Relaxed structures from a DFT study of CH3C(C)CH adsorbed on Al/Sc-terminated Al3Sc(111)

They can include metastable forms and reference structures, such as a clean host or a free molecule. Learned potentials proposed many of the starting structures, and made any amorphous part.

A slab (Al48C4H4Sc16), relaxed in rev-vdW-DF2 with the first 32 atoms held:
72
Lattice="11.5808 0 0 -5.7904 10.0292 0 0 0 25" pbc="T T F"
Sc 0 0 6
Al 2.895 0 6
Sc 5.79 0 6
Al 8.686 0 6
Al -1.448 2.507 6
Al 1.448 2.507 6
Al 4.343 2.507 6
Al 7.238 2.507 6
Sc -2.895 5.015 6
Al 0 5.015 6
Sc 2.895 5.015 6
Al 5.79 5.015 6
Al -4.343 7.522 6
Al -1.448 7.522 6
Al 1.448 7.522 6
Al 4.343 7.522 6
Al 1.448 0.836 8.364
Al 4.343 0.836 8.364
Al 7.238 0.836 8.364
Al 10.133 0.836 8.364
Sc 0 3.343 8.364
Al 2.895 3.343 8.364
Sc 5.79 3.343 8.364
Al 8.686 3.343 8.364
Al -1.448 5.85 8.364
Al 1.448 5.85 8.364
Al 4.343 5.85 8.364
Al 7.238 5.85 8.364
Sc -2.895 8.358 8.364
Al 0 8.358 8.364
Sc 2.895 8.358 8.364
Al 5.79 8.358 8.364
Sc 2.878 1.676 10.704
Sc 8.697 1.675 10.7
Al 4.327 4.16 10.708
Al 7.248 4.161 10.708
Al -2.893 6.7 10.729
Sc -0.005 6.704 10.747
Al 2.879 6.711 10.733
Al -0.005 1.726 10.753
Al 5.786 1.724 10.792
Al -1.427 4.181 10.772
Al 1.416 4.182 10.778
Al -4.348 9.205 10.758
Al -1.488 9.181 10.777
Al 1.48 9.18 10.775
Al 4.335 9.208 10.758
Sc 5.782 6.667 10.974
Al 5.786 4.436 13.02
Sc 2.973 5.069 13.04
Sc 8.606 5.063 13.041
Sc -0.003 10.019 13.045
Sc -0.008 0.099 13.09
Al 2.938 0.086 13.24
Al 8.624 0.084 13.237
Al -4.235 7.764 13.195
Al 4.22 7.769 13.188
Al 4.241 2.419 13.331
Al 7.34 2.419 13.314
Al -1.429 2.619 13.256
Al 1.418 2.615 13.26
Al -0.009 5.04 13.272
Al -1.48 7.541 13.302
Al 1.473 7.552 13.305
C 5.777 6.309 13.435
C 5.781 8.429 14.574
C 5.778 7.021 14.723
H 5.779 9.047 15.491
C 5.774 6.293 16.037
H 4.889 5.638 16.107
H 6.654 5.632 16.11
H 5.774 6.983 16.891

A slab (Al48C4H4Sc16), relaxed in rev-vdW-DF2 with the first 32 atoms held:
72
Lattice="11.5808 0 0 -5.7904 10.0292 0 0 0 25" pbc="T T F"
Sc 0 0 6
Al 2.895 0 6
Sc 5.79 0 6
Al 8.686 0 6
Al -1.448 2.507 6
Al 1.448 2.507 6
Al 4.343 2.507 6
Al 7.238 2.507 6
Sc -2.895 5.015 6
Al 0 5.015 6
Sc 2.895 5.015 6
Al 5.79 5.015 6
Al -4.343 7.522 6
Al -1.448 7.522 6
Al 1.448 7.522 6
Al 4.343 7.522 6
Al 1.448 0.836 8.364
Al 4.343 0.836 8.364
Al 7.238 0.836 8.364
Al 10.133 0.836 8.364
Sc 0 3.343 8.364
Al 2.895 3.343 8.364
Sc 5.79 3.343 8.364
Al 8.686 3.343 8.364
Al -1.448 5.85 8.364
Al 1.448 5.85 8.364
Al 4.343 5.85 8.364
Al 7.238 5.85 8.364
Sc -2.895 8.358 8.364
Al 0 8.358 8.364
Sc 2.895 8.358 8.364
Al 5.79 8.358 8.364
Sc 2.892 1.665 10.706
Al -1.439 4.165 10.738
Al 4.362 4.159 10.734
Al 7.222 4.163 10.743
Sc -0.033 6.681 10.748
Al 1.45 9.192 10.733
Al 4.317 9.199 10.747
Al 0.005 1.702 10.76
Al 5.786 1.719 10.768
Sc 8.694 1.671 10.768
Al 1.405 4.176 10.798
Al -2.912 6.714 10.765
Al 2.874 6.744 10.796
Sc 5.769 6.683 10.764
Al -4.33 9.17 10.754
Al -1.493 9.179 10.752
Sc 0.005 0.002 13.041
Sc 5.781 0.008 13.028
Sc -2.873 5.005 13.048
Sc 2.945 5.011 13.046
Al 1.454 2.459 13.178
Al 4.382 2.486 13.215
Al 5.848 4.895 13.183
Al -4.33 7.534 13.237
Al -1.505 7.548 13.188
Al 1.382 7.593 13.209
Al 2.897 9.973 13.24
Al 7.243 2.498 13.285
Al -1.377 2.56 13.269
Al -2.904 9.993 13.259
Al 4.371 7.573 13.372
Al -0.015 5.036 13.573
C 1.484 6.018 14.421
C 3.893 6.272 14.849
C 2.611 5.844 15.275
H 4.719 6.098 15.556
H 2.025 4.043 16.314
C 2.459 5.031 16.544
H 3.418 4.883 17.057
H 1.76 5.535 17.23

A slab (Al48C4H4Sc16), relaxed in rev-vdW-DF2 with the first 32 atoms held:
72
Lattice="11.5808 0 0 -5.7904 10.0292 0 0 0 25" pbc="T T F"
Sc 0 0 6
Al 2.895 0 6
Sc 5.79 0 6
Al 8.686 0 6
Al -1.448 2.507 6
Al 1.448 2.507 6
Al 4.343 2.507 6
Al 7.238 2.507 6
Sc -2.895 5.015 6
Al 0 5.015 6
Sc 2.895 5.015 6
Al 5.79 5.015 6
Al -4.343 7.522 6
Al -1.448 7.522 6
Al 1.448 7.522 6
Al 4.343 7.522 6
Al 1.448 0.836 8.364
Al 4.343 0.836 8.364
Al 7.238 0.836 8.364
Al 10.133 0.836 8.364
Sc 0 3.343 8.364
Al 2.895 3.343 8.364
Sc 5.79 3.343 8.364
Al 8.686 3.343 8.364
Al -1.448 5.85 8.364
Al 1.448 5.85 8.364
Al 4.343 5.85 8.364
Al 7.238 5.85 8.364
Sc -2.895 8.358 8.364
Al 0 8.358 8.364
Sc 2.895 8.358 8.364
Al 5.79 8.358 8.364
Sc 2.889 1.679 10.69
Sc 8.683 1.687 10.73
Al 7.234 4.17 10.724
Al -2.889 6.697 10.723
Sc -0.019 6.684 10.725
Al 2.884 6.697 10.75
Sc 5.802 6.68 10.731
Al -0.001 1.687 10.81
Al 5.785 1.713 10.751
Al -1.403 4.155 10.764
Al 1.435 4.171 10.816
Al 4.366 4.179 10.806
Al -4.324 9.171 10.8
Al -1.49 9.181 10.753
Al 1.459 9.187 10.762
Al 4.322 9.185 10.77
Sc 5.75 0.027 13.033
Sc -2.887 5.014 13.015
Al 4.149 7.673 13.121
Al 2.891 0.009 13.19
Al 8.581 0.051 13.218
Al 4.317 2.478 13.193
Sc 2.983 5.106 13.208
Al -4.279 7.507 13.249
Al 1.36 7.598 13.214
Sc 5.757 9.944 13.163
Al -1.423 2.526 13.272
Al 1.431 2.517 13.286
Al 7.202 2.539 13.255
Al 5.86 4.946 13.25
Al -0.008 4.99 13.263
Al -1.499 7.544 13.255
C 4.52 6.029 14.366
C 5.682 8.152 14.556
C 5.307 6.891 15.159
H 5.954 8.958 15.284
C 5.727 6.541 16.562
H 6.778 6.816 16.744
H 5.584 5.47 16.756
H 5.108 7.102 17.283

A slab (Al48C4H4Sc16), relaxed in rev-vdW-DF2 with the first 32 atoms held:
72
Lattice="11.5808 0 0 -5.7904 10.0292 0 0 0 25" pbc="T T F"
Sc 0 0 6
Al 2.895 0 6
Sc 5.79 0 6
Al 8.686 0 6
Al -1.448 2.507 6
Al 1.448 2.507 6
Al 4.343 2.507 6
Al 7.238 2.507 6
Sc -2.895 5.015 6
Al 0 5.015 6
Sc 2.895 5.015 6
Al 5.79 5.015 6
Al -4.343 7.522 6
Al -1.448 7.522 6
Al 1.448 7.522 6
Al 4.343 7.522 6
Al 1.448 0.836 8.364
Al 4.343 0.836 8.364
Al 7.238 0.836 8.364
Al 10.133 0.836 8.364
Sc 0 3.343 8.364
Al 2.895 3.343 8.364
Sc 5.79 3.343 8.364
Al 8.686 3.343 8.364
Al -1.448 5.85 8.364
Al 1.448 5.85 8.364
Al 4.343 5.85 8.364
Al 7.238 5.85 8.364
Sc -2.895 8.358 8.364
Al 0 8.358 8.364
Sc 2.895 8.358 8.364
Al 5.79 8.358 8.364
Sc 2.892 1.687 10.73
Sc 8.679 1.679 10.69
Al 1.444 4.17 10.724
Al -2.907 6.697 10.749
Sc 0.011 6.68 10.73
Al 2.901 6.697 10.723
Sc 5.771 6.684 10.725
Al -0.005 1.713 10.751
Al 5.79 1.687 10.81
Al -1.425 4.179 10.806
Al 4.387 4.155 10.764
Al 7.225 4.171 10.816
Al -4.331 9.187 10.762
Al -1.468 9.185 10.769
Al 1.467 9.171 10.8
Al 4.3 9.181 10.753
Sc 11.54 0.027 13.033
Sc 2.903 5.014 13.015
Al -1.642 7.673 13.12
Al 8.681 0.009 13.19
Al 2.791 0.051 13.218
Al 10.107 2.478 13.193
Al 0.07 4.946 13.25
Sc -2.808 5.106 13.208
Al 1.511 7.507 13.249
Al 7.15 7.598 13.214
Sc -0.033 9.944 13.162
Al 1.411 2.539 13.255
Al 4.367 2.526 13.272
Al 7.221 2.517 13.286
Al 5.782 4.99 13.263
Al 4.291 7.544 13.255
C -1.271 6.029 14.365
C -0.109 8.152 14.556
C -0.484 6.891 15.159
H 0.163 8.958 15.284
C -0.07 6.542 16.563
H -0.184 5.465 16.747
H 0.971 6.845 16.761
H -0.714 7.077 17.282

A slab (Al48C4H4Sc16), relaxed in rev-vdW-DF2 with the first 32 atoms held:
72
Lattice="11.5808 0 0 -5.7904 10.0292 0 0 0 25" pbc="T T F"
Sc 0 0 6
Al 2.895 0 6
Sc 5.79 0 6
Al 8.686 0 6
Al -1.448 2.507 6
Al 1.448 2.507 6
Al 4.343 2.507 6
Al 7.238 2.507 6
Sc -2.895 5.015 6
Al 0 5.015 6
Sc 2.895 5.015 6
Al 5.79 5.015 6
Al -4.343 7.522 6
Al -1.448 7.522 6
Al 1.448 7.522 6
Al 4.343 7.522 6
Al 1.448 0.836 8.364
Al 4.343 0.836 8.364
Al 7.238 0.836 8.364
Al 10.133 0.836 8.364
Sc 0 3.343 8.364
Al 2.895 3.343 8.364
Sc 5.79 3.343 8.364
Al 8.686 3.343 8.364
Al -1.448 5.85 8.364
Al 1.448 5.85 8.364
Al 4.343 5.85 8.364
Al 7.238 5.85 8.364
Sc -2.895 8.358 8.364
Al 0 8.358 8.364
Sc 2.895 8.358 8.364
Al 5.79 8.358 8.364
Al -0.014 1.691 10.727
Sc 2.879 1.666 10.732
Al 5.797 1.674 10.745
Sc 8.697 1.674 10.723
Al -1.416 4.167 10.746
Sc -0.003 6.691 10.685
Sc 5.789 6.703 10.733
Al -4.347 9.185 10.725
Al 1.417 4.16 10.801
Al 4.35 4.172 10.765
Al 7.215 4.173 10.771
Al -2.896 6.729 10.752
Al 2.887 6.703 10.806
Al -1.475 9.191 10.805
Al 1.451 9.189 10.806
Al 4.284 9.168 10.773
Sc 11.567 0 13.016
Sc -2.856 5.041 13.029
Al 4.53 2.662 13.116
Sc 5.699 0.091 13.21
Al 7.328 2.575 13.228
Sc 2.923 4.931 13.163
Al -0.012 5.029 13.177
Al 5.888 5.073 13.239
Al -1.417 7.478 13.198
Al -1.399 2.536 13.253
Al 1.377 2.489 13.251
Al 1.46 7.543 13.275
Al 4.314 7.535 13.283
Al -4.302 7.56 13.27
Al -2.974 9.966 13.253
Al 2.888 10.007 13.273
C 4.16 1.021 14.363
C 2.999 3.142 14.555
C 3.371 1.879 15.157
H 2.723 3.946 15.284
C 2.946 1.524 16.557
H 1.886 1.775 16.725
H 3.11 0.457 16.756
H 3.541 2.103 17.283
